Relaxed structures from a DFT study of an adlayer of TiCp on Si-terminated C49-TiSi2(021) (axes a < c < b)

They can include metastable forms and reference structures, such as a clean host or a free molecule. Learned potentials proposed many of the starting structures, and made any amorphous part.

A slab (C5H5Si84Ti43), relaxed in rev-vdW-DF2 with the first 70 atoms held:
137
Lattice="14.5656 0 0 -6.4782 13.0456 0 0 0 27.5" pbc="T T F"
Si 7.088 1.365 6
Si 4.082 3.228 6
Si 1.076 5.092 6
Si -1.93 6.956 6
Si 9.629 8.819 6
Si 6.623 10.683 6
Si 3.616 12.547 6
Si 0.186 0.299 6.371
Si 11.745 2.163 6.371
Si 8.739 4.027 6.371
Si 5.732 5.89 6.371
Si 2.726 7.754 6.371
Si -0.28 9.618 6.371
Si -3.286 11.481 6.371
Ti 4.557 0.638 7.026
Ti 1.551 2.502 7.026
Ti -1.455 4.365 7.026
Ti 10.104 6.229 7.026
Ti 7.098 8.092 7.026
Ti 4.091 9.956 7.026
Ti 1.085 11.82 7.026
Ti 9.312 1.595 7.299
Ti 6.306 3.459 7.299
Ti 3.3 5.322 7.299
Ti 0.293 7.186 7.299
Ti -2.713 9.05 7.299
Ti 8.846 10.913 7.299
Ti 5.84 12.777 7.299
Si 2.124 0.07 7.954
Si -0.882 1.933 7.954
Si 10.677 3.797 7.954
Si 7.671 5.661 7.954
Si 4.665 7.524 7.954
Si 1.658 9.388 7.954
Si -1.348 11.252 7.954
Si 6.78 0.868 8.325
Si 3.774 2.732 8.325
Si 0.768 4.595 8.325
Si -2.238 6.459 8.325
Si 9.321 8.323 8.325
Si 6.315 10.186 8.325
Si 3.309 12.05 8.325
Si 10.971 0.914 9.162
Si 7.964 2.778 9.162
Si 4.958 4.641 9.162
Si 1.952 6.505 9.162
Si -1.054 8.369 9.162
Si -4.061 10.232 9.162
Si 7.499 12.096 9.162
Si 1.062 1.712 9.533
Si 12.621 3.576 9.533
Si 9.615 5.44 9.533
Si 6.608 7.303 9.533
Si 3.602 9.167 9.533
Si 0.596 11.031 9.533
Si -2.41 12.894 9.533
Ti 8.439 0.187 10.188
Ti 5.433 2.051 10.188
Ti 2.427 3.915 10.188
Ti -0.579 5.778 10.188
Ti -3.586 7.642 10.188
Ti 7.974 9.506 10.188
Ti 4.967 11.369 10.188
Ti 13.194 1.145 10.46
Ti 10.188 3.008 10.46
Ti 7.182 4.872 10.46
Ti 4.176 6.736 10.46
Ti 1.169 8.599 10.46
Ti -1.837 10.463 10.46
Ti -4.843 12.326 10.46
Si 2.996 1.478 11.139
Si -0.01 3.34 11.139
Si 11.55 5.205 11.139
Si 8.55 7.06 11.132
Si 5.542 8.933 11.126
Si 2.53 10.8 11.126
Si -0.485 12.662 11.131
Si 10.641 0.384 11.515
Si 7.627 2.242 11.513
Si 4.612 4.093 11.529
Si 1.614 5.96 11.539
Si -1.391 7.814 11.529
Si -4.391 9.692 11.513
Si 7.17 11.565 11.515
Si 0.257 0.418 12.329
Si 11.819 2.28 12.329
Si 8.811 4.148 12.321
Si 5.808 5.989 12.317
Si 2.802 7.876 12.32
Si -0.226 9.729 12.317
Si -3.21 11.6 12.322
Si 4.961 1.302 12.815
Si 1.958 3.166 12.81
Si -1.041 5.026 12.81
Si 10.518 6.887 12.815
Si 7.523 8.729 12.777
Si 4.489 10.598 12.752
Si 1.464 12.485 12.775
Ti 9.336 1.658 13.338
Ti 6.347 3.512 13.342
Ti -2.683 9.11 13.342
Ti 8.892 10.963 13.338
Ti 3.339 5.404 13.38
Ti 0.348 7.258 13.379
Ti 5.869 12.823 13.362
Ti 5.088 8.085 13.547
Ti 1.972 10.018 13.545
Ti 2.495 0.674 13.604
Ti -0.51 2.534 13.607
Ti 11.054 4.399 13.603
Ti 8.047 6.267 13.602
Ti -0.973 11.858 13.602
Si 6.509 10.327 14.34
Si 3.348 12.289 14.337
Si 6.853 0.972 14.358
Si 3.829 2.842 14.365
Si 0.826 4.691 14.375
Si -2.164 6.558 14.365
Si 9.382 8.434 14.358
Si 0.12 0.177 14.65
Si 11.665 2.051 14.65
Si 8.676 3.922 14.639
Si 5.68 5.773 14.64
Si -0.359 9.518 14.642
Si -3.352 11.379 14.639
Si 2.736 7.769 14.665
Ti 4.226 10.18 15.404
H 4.744 7.957 17.426
H 2.243 9.004 17.445
C 4.49 9.014 17.422
C 3.173 9.565 17.429
C 5.413 10.094 17.435
C 3.288 10.977 17.437
C 4.671 11.306 17.434
H 2.463 11.684 17.435
H 5.087 12.311 17.425
H 6.496 10.009 17.455

A slab (C5H5Si84Ti43), relaxed in rev-vdW-DF2 with the first 70 atoms held:
137
Lattice="14.5656 0 0 -6.4782 13.0456 0 0 0 27.5" pbc="T T F"
Si 7.088 1.365 6
Si 4.082 3.228 6
Si 1.076 5.092 6
Si -1.93 6.956 6
Si 9.629 8.819 6
Si 6.623 10.683 6
Si 3.616 12.547 6
Si 0.186 0.299 6.371
Si 11.745 2.163 6.371
Si 8.739 4.027 6.371
Si 5.732 5.89 6.371
Si 2.726 7.754 6.371
Si -0.28 9.618 6.371
Si -3.286 11.481 6.371
Ti 4.557 0.638 7.026
Ti 1.551 2.502 7.026
Ti -1.455 4.365 7.026
Ti 10.104 6.229 7.026
Ti 7.098 8.092 7.026
Ti 4.091 9.956 7.026
Ti 1.085 11.82 7.026
Ti 9.312 1.595 7.299
Ti 6.306 3.459 7.299
Ti 3.3 5.322 7.299
Ti 0.293 7.186 7.299
Ti -2.713 9.05 7.299
Ti 8.846 10.913 7.299
Ti 5.84 12.777 7.299
Si 2.124 0.07 7.954
Si -0.882 1.933 7.954
Si 10.677 3.797 7.954
Si 7.671 5.661 7.954
Si 4.665 7.524 7.954
Si 1.658 9.388 7.954
Si -1.348 11.252 7.954
Si 6.78 0.868 8.325
Si 3.774 2.732 8.325
Si 0.768 4.595 8.325
Si -2.238 6.459 8.325
Si 9.321 8.323 8.325
Si 6.315 10.186 8.325
Si 3.309 12.05 8.325
Si 10.971 0.914 9.162
Si 7.964 2.778 9.162
Si 4.958 4.641 9.162
Si 1.952 6.505 9.162
Si -1.054 8.369 9.162
Si -4.061 10.232 9.162
Si 7.499 12.096 9.162
Si 1.062 1.712 9.533
Si 12.621 3.576 9.533
Si 9.615 5.44 9.533
Si 6.608 7.303 9.533
Si 3.602 9.167 9.533
Si 0.596 11.031 9.533
Si -2.41 12.894 9.533
Ti 8.439 0.187 10.188
Ti 5.433 2.051 10.188
Ti 2.427 3.915 10.188
Ti -0.579 5.778 10.188
Ti -3.586 7.642 10.188
Ti 7.974 9.506 10.188
Ti 4.967 11.369 10.188
Ti 13.194 1.145 10.46
Ti 10.188 3.008 10.46
Ti 7.182 4.872 10.46
Ti 4.176 6.736 10.46
Ti 1.169 8.599 10.46
Ti -1.837 10.463 10.46
Ti -4.843 12.326 10.46
Si 3.003 1.47 11.132
Si -0.005 3.342 11.127
Si 11.548 5.209 11.126
Si 8.534 7.071 11.132
Si 5.537 8.932 11.139
Si 2.53 10.794 11.139
Si -0.475 12.659 11.139
Si 10.633 0.37 11.539
Si 7.627 2.224 11.53
Si 4.628 4.101 11.514
Si 1.623 5.974 11.515
Si -1.384 7.838 11.515
Si -4.397 9.697 11.513
Si 7.152 11.548 11.529
Si 0.261 0.398 12.317
Si 11.821 2.286 12.318
Si 8.793 4.138 12.317
Si 5.809 6.009 12.322
Si 2.798 7.872 12.33
Si -0.206 9.735 12.33
Si -3.214 11.603 12.321
Si 4.972 1.296 12.815
Si 1.976 3.138 12.777
Si -1.057 5.008 12.752
Si 10.483 6.893 12.775
Si 7.502 8.756 12.815
Si 4.499 10.621 12.811
Si 1.499 12.48 12.81
Ti 6.336 3.519 13.342
Ti 3.345 5.372 13.338
Ti -2.689 9.113 13.338
Ti 8.887 10.966 13.342
Ti 9.367 1.667 13.38
Ti 0.322 7.232 13.361
Ti 5.879 12.859 13.38
Ti -0.459 2.494 13.547
Ti 10.992 4.427 13.545
Ti 2.5 0.676 13.602
Ti 8.046 6.267 13.602
Ti 5.035 8.129 13.604
Ti 2.031 9.988 13.607
Ti -0.971 11.853 13.603
Si 0.962 4.736 14.342
Si -2.198 6.699 14.339
Si 6.855 0.967 14.365
Si 3.834 2.844 14.358
Si 9.394 8.426 14.358
Si 6.37 10.297 14.365
Si 3.367 12.145 14.376
Si 0.133 0.182 14.641
Si 8.66 3.927 14.642
Si 5.666 5.788 14.639
Si -0.36 9.505 14.65
Si -3.348 11.377 14.639
Si 11.754 2.178 14.663
Si 2.66 7.631 14.65
Ti -1.32 4.59 15.403
H -0.376 2.512 17.427
C -0.836 3.497 17.426
C 12.333 3.773 17.446
C -0.147 4.743 17.424
H 0.931 4.878 17.447
C -2.409 5.178 17.436
H 11.205 5.704 17.427
C -1.12 5.781 17.422
H -0.915 6.849 17.418
H 11.535 3.035 17.478

A slab (C5H5Si84Ti43), relaxed in rev-vdW-DF2 with the first 70 atoms held:
137
Lattice="14.5656 0 0 -6.4782 13.0456 0 0 0 27.5" pbc="T T F"
Si 7.088 1.365 6
Si 4.082 3.228 6
Si 1.076 5.092 6
Si -1.93 6.956 6
Si 9.629 8.819 6
Si 6.623 10.683 6
Si 3.616 12.547 6
Si 0.186 0.299 6.371
Si 11.745 2.163 6.371
Si 8.739 4.027 6.371
Si 5.732 5.89 6.371
Si 2.726 7.754 6.371
Si -0.28 9.618 6.371
Si -3.286 11.481 6.371
Ti 4.557 0.638 7.026
Ti 1.551 2.502 7.026
Ti -1.455 4.365 7.026
Ti 10.104 6.229 7.026
Ti 7.098 8.092 7.026
Ti 4.091 9.956 7.026
Ti 1.085 11.82 7.026
Ti 9.312 1.595 7.299
Ti 6.306 3.459 7.299
Ti 3.3 5.322 7.299
Ti 0.293 7.186 7.299
Ti -2.713 9.05 7.299
Ti 8.846 10.913 7.299
Ti 5.84 12.777 7.299
Si 2.124 0.07 7.954
Si -0.882 1.933 7.954
Si 10.677 3.797 7.954
Si 7.671 5.661 7.954
Si 4.665 7.524 7.954
Si 1.658 9.388 7.954
Si -1.348 11.252 7.954
Si 6.78 0.868 8.325
Si 3.774 2.732 8.325
Si 0.768 4.595 8.325
Si -2.238 6.459 8.325
Si 9.321 8.323 8.325
Si 6.315 10.186 8.325
Si 3.309 12.05 8.325
Si 10.971 0.914 9.162
Si 7.964 2.778 9.162
Si 4.958 4.641 9.162
Si 1.952 6.505 9.162
Si -1.054 8.369 9.162
Si -4.061 10.232 9.162
Si 7.499 12.096 9.162
Si 1.062 1.712 9.533
Si 12.621 3.576 9.533
Si 9.615 5.44 9.533
Si 6.608 7.303 9.533
Si 3.602 9.167 9.533
Si 0.596 11.031 9.533
Si -2.41 12.894 9.533
Ti 8.439 0.187 10.188
Ti 5.433 2.051 10.188
Ti 2.427 3.915 10.188
Ti -0.579 5.778 10.188
Ti -3.586 7.642 10.188
Ti 7.974 9.506 10.188
Ti 4.967 11.369 10.188
Ti 13.194 1.145 10.46
Ti 10.188 3.008 10.46
Ti 7.182 4.872 10.46
Ti 4.176 6.736 10.46
Ti 1.169 8.599 10.46
Ti -1.837 10.463 10.46
Ti -4.843 12.326 10.46
Si 2.996 1.478 11.139
Si -0.01 3.34 11.139
Si 11.55 5.205 11.139
Si 8.55 7.061 11.132
Si 5.542 8.933 11.127
Si 2.53 10.8 11.126
Si -0.485 12.662 11.131
Si 10.641 0.384 11.515
Si 7.627 2.242 11.513
Si 4.612 4.093 11.529
Si 1.614 5.96 11.539
Si -1.391 7.814 11.529
Si -4.391 9.692 11.513
Si 7.17 11.565 11.515
Si 0.257 0.418 12.33
Si 11.819 2.28 12.329
Si 8.811 4.148 12.321
Si 5.808 5.989 12.317
Si 2.802 7.876 12.319
Si -0.226 9.729 12.317
Si -3.21 11.6 12.322
Si 4.961 1.302 12.815
Si 1.958 3.166 12.811
Si -1.041 5.026 12.81
Si 10.518 6.887 12.815
Si 7.523 8.729 12.777
Si 4.489 10.598 12.752
Si 1.464 12.485 12.775
Ti 9.336 1.658 13.338
Ti 6.347 3.512 13.342
Ti -2.683 9.11 13.342
Ti 8.892 10.963 13.338
Ti 3.339 5.404 13.38
Ti 0.348 7.258 13.379
Ti 5.868 12.823 13.362
Ti 5.088 8.085 13.547
Ti 1.972 10.018 13.545
Ti 2.495 0.674 13.604
Ti -0.51 2.534 13.607
Ti 11.054 4.399 13.603
Ti 8.047 6.267 13.602
Ti -0.973 11.858 13.602
Si 6.508 10.327 14.341
Si 3.348 12.289 14.338
Si 6.853 0.972 14.359
Si 3.829 2.842 14.365
Si 0.826 4.691 14.375
Si -2.164 6.558 14.365
Si 9.381 8.434 14.358
Si 0.119 0.177 14.65
Si 11.665 2.051 14.65
Si 8.677 3.922 14.639
Si 5.68 5.772 14.64
Si -0.359 9.518 14.642
Si -3.353 11.379 14.639
Si 2.736 7.769 14.664
Ti 4.225 10.179 15.404
H 4.827 7.977 17.425
H 2.286 8.922 17.449
C 4.531 9.023 17.422
C 3.194 9.521 17.431
C 5.41 10.141 17.434
C 3.25 10.936 17.437
C 4.619 11.322 17.433
H 2.396 11.609 17.433
H 4.993 12.343 17.425
H 6.496 10.099 17.456

A slab (C10H10Si84Ti44), relaxed in rev-vdW-DF2 with the first 70 atoms held:
148
Lattice="14.5656 0 0 -6.4782 13.0456 0 0 0 27.5" pbc="T T F"
Si 7.088 1.365 6
Si 4.082 3.228 6
Si 1.076 5.092 6
Si -1.93 6.956 6
Si 9.629 8.819 6
Si 6.623 10.683 6
Si 3.616 12.547 6
Si 0.186 0.299 6.371
Si 11.745 2.163 6.371
Si 8.739 4.027 6.371
Si 5.732 5.89 6.371
Si 2.726 7.754 6.371
Si -0.28 9.618 6.371
Si -3.286 11.481 6.371
Ti 4.557 0.638 7.026
Ti 1.551 2.502 7.026
Ti -1.455 4.365 7.026
Ti 10.104 6.229 7.026
Ti 7.098 8.092 7.026
Ti 4.091 9.956 7.026
Ti 1.085 11.82 7.026
Ti 9.312 1.595 7.299
Ti 6.306 3.459 7.299
Ti 3.3 5.322 7.299
Ti 0.293 7.186 7.299
Ti -2.713 9.05 7.299
Ti 8.846 10.913 7.299
Ti 5.84 12.777 7.299
Si 2.124 0.07 7.954
Si -0.882 1.933 7.954
Si 10.677 3.797 7.954
Si 7.671 5.661 7.954
Si 4.665 7.524 7.954
Si 1.658 9.388 7.954
Si -1.348 11.252 7.954
Si 6.78 0.868 8.325
Si 3.774 2.732 8.325
Si 0.768 4.595 8.325
Si -2.238 6.459 8.325
Si 9.321 8.323 8.325
Si 6.315 10.186 8.325
Si 3.309 12.05 8.325
Si 10.971 0.914 9.162
Si 7.964 2.778 9.162
Si 4.958 4.641 9.162
Si 1.952 6.505 9.162
Si -1.054 8.369 9.162
Si -4.061 10.232 9.162
Si 7.499 12.096 9.162
Si 1.062 1.712 9.533
Si 12.621 3.576 9.533
Si 9.615 5.44 9.533
Si 6.608 7.303 9.533
Si 3.602 9.167 9.533
Si 0.596 11.031 9.533
Si -2.41 12.894 9.533
Ti 8.439 0.187 10.188
Ti 5.433 2.051 10.188
Ti 2.427 3.915 10.188
Ti -0.579 5.778 10.188
Ti -3.586 7.642 10.188
Ti 7.974 9.506 10.188
Ti 4.967 11.369 10.188
Ti 13.194 1.145 10.46
Ti 10.188 3.008 10.46
Ti 7.182 4.872 10.46
Ti 4.176 6.736 10.46
Ti 1.169 8.599 10.46
Ti -1.837 10.463 10.46
Ti -4.843 12.326 10.46
Si 3.004 1.47 11.132
Si -0.002 3.343 11.126
Si 11.556 5.204 11.121
Si 8.54 7.073 11.12
Si 5.536 8.94 11.126
Si 2.521 10.799 11.132
Si -0.474 12.662 11.14
Si 10.635 0.382 11.529
Si 7.619 2.221 11.537
Si 4.63 4.104 11.529
Si 1.624 5.964 11.523
Si -1.377 7.842 11.509
Si -4.389 9.709 11.509
Si 7.16 11.561 11.523
Si 0.264 0.398 12.326
Si 11.825 2.294 12.316
Si 8.797 4.122 12.315
Si 5.814 6.02 12.316
Si 2.779 7.868 12.326
Si -0.202 9.737 12.331
Si -3.214 11.604 12.33
Si -1.053 5.002 12.75
Si 10.5 6.868 12.742
Si 7.489 8.736 12.749
Si 4.97 1.3 12.813
Si 1.982 3.136 12.774
Si 4.468 10.625 12.774
Si 1.495 12.485 12.813
Ti -2.683 9.099 13.336
Ti 9.371 1.658 13.382
Ti 6.336 3.539 13.382
Ti 3.364 5.381 13.377
Ti 0.31 7.229 13.366
Ti 8.877 10.947 13.366
Ti 5.864 12.861 13.378
Ti -0.455 2.491 13.543
Ti 10.995 4.424 13.54
Ti 8.091 6.225 13.54
Ti 4.974 8.155 13.543
Ti 2.498 0.669 13.602
Ti 2.029 9.99 13.602
Ti -0.975 11.853 13.598
Si 0.974 4.732 14.342
Si -2.204 6.696 14.349
Si 9.518 8.458 14.349
Si 6.345 10.432 14.343
Si 6.846 0.973 14.367
Si 3.828 2.832 14.373
Si 3.374 12.142 14.373
Si 8.671 3.918 14.647
Si 0.115 0.174 14.654
Si 11.758 2.176 14.661
Si 5.739 5.907 14.661
Si 2.646 7.634 14.654
Si -0.366 9.504 14.652
Si -3.351 11.354 14.652
Ti -1.307 4.586 15.395
Ti 7.229 8.324 15.396
H 0.37 2.961 17.403
C -0.411 3.718 17.421
C 12.086 4.729 17.436
H 11.009 4.875 17.438
C -0.212 5.128 17.398
H 0.749 5.637 17.39
C -1.49 5.754 17.412
H 8.515 6.45 17.439
H -1.676 6.825 17.427
C 7.894 7.343 17.437
C 6.051 8.722 17.422
C 8.356 8.691 17.411
H 9.394 9.013 17.424
H 5.022 9.072 17.406
C 7.215 9.543 17.398
H 7.229 10.631 17.391
H 12.284 2.499 17.497
C 12.758 3.477 17.456
H 5.82 6.502 17.5
C 6.474 7.37 17.457

A slab (C10H10Si84Ti44), relaxed in rev-vdW-DF2 with the first 70 atoms held:
148
Lattice="14.5656 0 0 -6.4782 13.0456 0 0 0 27.5" pbc="T T F"
Si 7.088 1.365 6
Si 4.082 3.228 6
Si 1.076 5.092 6
Si -1.93 6.956 6
Si 9.629 8.819 6
Si 6.623 10.683 6
Si 3.616 12.547 6
Si 0.186 0.299 6.371
Si 11.745 2.163 6.371
Si 8.739 4.027 6.371
Si 5.732 5.89 6.371
Si 2.726 7.754 6.371
Si -0.28 9.618 6.371
Si -3.286 11.481 6.371
Ti 4.557 0.638 7.026
Ti 1.551 2.502 7.026
Ti -1.455 4.365 7.026
Ti 10.104 6.229 7.026
Ti 7.098 8.092 7.026
Ti 4.091 9.956 7.026
Ti 1.085 11.82 7.026
Ti 9.312 1.595 7.299
Ti 6.306 3.459 7.299
Ti 3.3 5.322 7.299
Ti 0.293 7.186 7.299
Ti -2.713 9.05 7.299
Ti 8.846 10.913 7.299
Ti 5.84 12.777 7.299
Si 2.124 0.07 7.954
Si -0.882 1.933 7.954
Si 10.677 3.797 7.954
Si 7.671 5.661 7.954
Si 4.665 7.524 7.954
Si 1.658 9.388 7.954
Si -1.348 11.252 7.954
Si 6.78 0.868 8.325
Si 3.774 2.732 8.325
Si 0.768 4.595 8.325
Si -2.238 6.459 8.325
Si 9.321 8.323 8.325
Si 6.315 10.186 8.325
Si 3.309 12.05 8.325
Si 10.971 0.914 9.162
Si 7.964 2.778 9.162
Si 4.958 4.641 9.162
Si 1.952 6.505 9.162
Si -1.054 8.369 9.162
Si -4.061 10.232 9.162
Si 7.499 12.096 9.162
Si 1.062 1.712 9.533
Si 12.621 3.576 9.533
Si 9.615 5.44 9.533
Si 6.608 7.303 9.533
Si 3.602 9.167 9.533
Si 0.596 11.031 9.533
Si -2.41 12.894 9.533
Ti 8.439 0.187 10.188
Ti 5.433 2.051 10.188
Ti 2.427 3.915 10.188
Ti -0.579 5.778 10.188
Ti -3.586 7.642 10.188
Ti 7.974 9.506 10.188
Ti 4.967 11.369 10.188
Ti 13.194 1.145 10.46
Ti 10.188 3.008 10.46
Ti 7.182 4.872 10.46
Ti 4.176 6.736 10.46
Ti 1.169 8.599 10.46
Ti -1.837 10.463 10.46
Ti -4.843 12.326 10.46
Si 3.003 1.47 11.133
Si -0.002 3.343 11.126
Si 11.556 5.203 11.12
Si 8.539 7.073 11.119
Si 5.536 8.94 11.127
Si 2.522 10.798 11.133
Si -0.474 12.662 11.14
Si 10.635 0.381 11.53
Si 7.619 2.221 11.537
Si 4.63 4.104 11.529
Si 1.624 5.965 11.523
Si -1.376 7.842 11.508
Si -4.389 9.71 11.508
Si 7.16 11.562 11.523
Si 0.265 0.398 12.325
Si 11.823 2.292 12.318
Si 8.797 4.122 12.314
Si 5.814 6.019 12.316
Si 2.78 7.869 12.325
Si -0.202 9.737 12.33
Si -3.214 11.605 12.331
Si 10.499 6.869 12.739
Si 4.97 1.3 12.813
Si 1.981 3.139 12.778
Si -1.053 5 12.75
Si 7.49 8.736 12.752
Si 4.471 10.624 12.778
Si 1.494 12.484 12.813
Ti -2.683 9.1 13.333
Ti 9.37 1.658 13.383
Ti 6.335 3.539 13.382
Ti 3.363 5.382 13.379
Ti 0.309 7.228 13.368
Ti 8.876 10.948 13.368
Ti 5.865 12.86 13.378
Ti -0.456 2.491 13.544
Ti 10.993 4.424 13.54
Ti 8.091 6.224 13.539
Ti 4.974 8.154 13.546
Ti 2.498 0.67 13.602
Ti 2.029 9.99 13.602
Ti -0.976 11.852 13.598
Si 0.97 4.731 14.349
Si -2.205 6.699 14.341
Si 9.521 8.46 14.346
Si 6.845 0.973 14.366
Si 3.83 2.831 14.373
Si 6.347 10.425 14.35
Si 3.373 12.143 14.373
Si 8.668 3.918 14.646
Si 0.114 0.175 14.653
Si 11.756 2.177 14.663
Si 5.74 5.907 14.661
Si 2.645 7.635 14.652
Si -0.366 9.504 14.652
Si -3.35 11.355 14.652
Ti -1.322 4.59 15.399
Ti 7.239 8.313 15.401
C -1.592 3.41 17.446
H 10.951 4.383 17.397
C 12.034 4.482 17.41
C -0.412 5.38 17.427
C -1.798 5.701 17.41
H 0.408 6.095 17.419
H 8.791 6.596 17.419
H -2.22 6.703 17.418
C 8.057 7.398 17.434
C 6.049 8.524 17.437
H 4.982 8.734 17.43
C 8.337 8.794 17.414
H 9.324 9.248 17.419
C 7.095 9.491 17.418
H 6.969 10.57 17.43
H 12.736 2.349 17.475
H 0.644 3.405 17.455
C -0.288 3.963 17.452
H 6.117 6.289 17.5
C 6.648 7.237 17.46

A slab (C10H10Si84Ti44), relaxed in rev-vdW-DF2 with the first 70 atoms held:
148
Lattice="14.5656 0 0 -6.4782 13.0456 0 0 0 27.5" pbc="T T F"
Si 7.088 1.365 6
Si 4.082 3.228 6
Si 1.076 5.092 6
Si -1.93 6.956 6
Si 9.629 8.819 6
Si 6.623 10.683 6
Si 3.616 12.547 6
Si 0.186 0.299 6.371
Si 11.745 2.163 6.371
Si 8.739 4.027 6.371
Si 5.732 5.89 6.371
Si 2.726 7.754 6.371
Si -0.28 9.618 6.371
Si -3.286 11.481 6.371
Ti 4.557 0.638 7.026
Ti 1.551 2.502 7.026
Ti -1.455 4.365 7.026
Ti 10.104 6.229 7.026
Ti 7.098 8.092 7.026
Ti 4.091 9.956 7.026
Ti 1.085 11.82 7.026
Ti 9.312 1.595 7.299
Ti 6.306 3.459 7.299
Ti 3.3 5.322 7.299
Ti 0.293 7.186 7.299
Ti -2.713 9.05 7.299
Ti 8.846 10.913 7.299
Ti 5.84 12.777 7.299
Si 2.124 0.07 7.954
Si -0.882 1.933 7.954
Si 10.677 3.797 7.954
Si 7.671 5.661 7.954
Si 4.665 7.524 7.954
Si 1.658 9.388 7.954
Si -1.348 11.252 7.954
Si 6.78 0.868 8.325
Si 3.774 2.732 8.325
Si 0.768 4.595 8.325
Si -2.238 6.459 8.325
Si 9.321 8.323 8.325
Si 6.315 10.186 8.325
Si 3.309 12.05 8.325
Si 10.971 0.914 9.162
Si 7.964 2.778 9.162
Si 4.958 4.641 9.162
Si 1.952 6.505 9.162
Si -1.054 8.369 9.162
Si -4.061 10.232 9.162
Si 7.499 12.096 9.162
Si 1.062 1.712 9.533
Si 12.621 3.576 9.533
Si 9.615 5.44 9.533
Si 6.608 7.303 9.533
Si 3.602 9.167 9.533
Si 0.596 11.031 9.533
Si -2.41 12.894 9.533
Ti 8.439 0.187 10.188
Ti 5.433 2.051 10.188
Ti 2.427 3.915 10.188
Ti -0.579 5.778 10.188
Ti -3.586 7.642 10.188
Ti 7.974 9.506 10.188
Ti 4.967 11.369 10.188
Ti 13.194 1.145 10.46
Ti 10.188 3.008 10.46
Ti 7.182 4.872 10.46
Ti 4.176 6.736 10.46
Ti 1.169 8.599 10.46
Ti -1.837 10.463 10.46
Ti -4.843 12.326 10.46
Si 2.995 1.485 11.127
Si -0.019 3.344 11.132
Si 11.551 5.207 11.14
Si 8.55 7.061 11.132
Si 5.545 8.934 11.126
Si 2.537 10.794 11.12
Si -0.479 12.664 11.12
Si 10.648 0.387 11.508
Si 7.636 2.255 11.508
Si 4.62 4.107 11.523
Si 1.616 5.972 11.529
Si -1.4 7.812 11.538
Si -4.389 9.695 11.529
Si 7.17 11.555 11.523
Si 0.239 0.414 12.325
Si 11.823 2.283 12.33
Si 8.811 4.15 12.331
Si 5.811 5.989 12.326
Si 2.805 7.884 12.316
Si -0.221 9.713 12.315
Si -3.205 11.61 12.316
Si 4.949 1.281 12.75
Si 1.482 12.459 12.739
Si 1.929 3.17 12.776
Si -1.046 5.03 12.813
Si 10.517 6.891 12.812
Si 7.528 8.728 12.776
Si 4.494 10.593 12.75
Ti 9.343 1.644 13.335
Ti 6.336 3.493 13.367
Ti 3.324 5.406 13.378
Ti 0.352 7.249 13.383
Ti -2.683 9.13 13.382
Ti 8.91 10.973 13.378
Ti 5.856 12.819 13.367
Ti 2.433 0.699 13.545
Ti 5.091 8.082 13.544
Ti 1.975 10.015 13.54
Ti -0.927 11.816 13.539
Ti -0.511 2.535 13.602
Ti 11.05 4.398 13.598
Ti 8.045 6.261 13.602
Si 6.982 1.004 14.346
Si 3.806 2.974 14.345
Si 6.518 10.322 14.345
Si 3.341 12.288 14.347
Si 0.834 4.688 14.373
Si -2.173 6.564 14.366
Si 9.376 8.422 14.373
Si -0.35 9.509 14.647
Si 0.103 0.18 14.652
Si 11.66 2.049 14.652
Si 8.675 3.9 14.652
Si 5.661 5.765 14.653
Si 2.738 7.768 14.661
Si -3.28 11.498 14.661
Ti 4.697 0.865 15.396
Ti 4.233 10.179 15.396
C 5.6 0.046 17.436
C 3.496 0.979 17.424
H 2.415 1.09 17.417
C 5.749 1.461 17.407
C 4.448 2.039 17.404
H 6.69 2.006 17.402
H 4.221 3.102 17.413
H 5.92 8.585 17.415
C 5.127 9.328 17.429
C 3.044 10.306 17.43
H 1.964 10.434 17.426
C 5.304 10.741 17.405
C 4.016 11.346 17.41
H 6.257 11.266 17.401
H -0.071 12.363 17.429
H 3.813 12.414 17.424
H 3.276 8.08 17.495
C 3.736 9.065 17.455
H -2.702 11.803 17.499
C -2.264 12.798 17.457
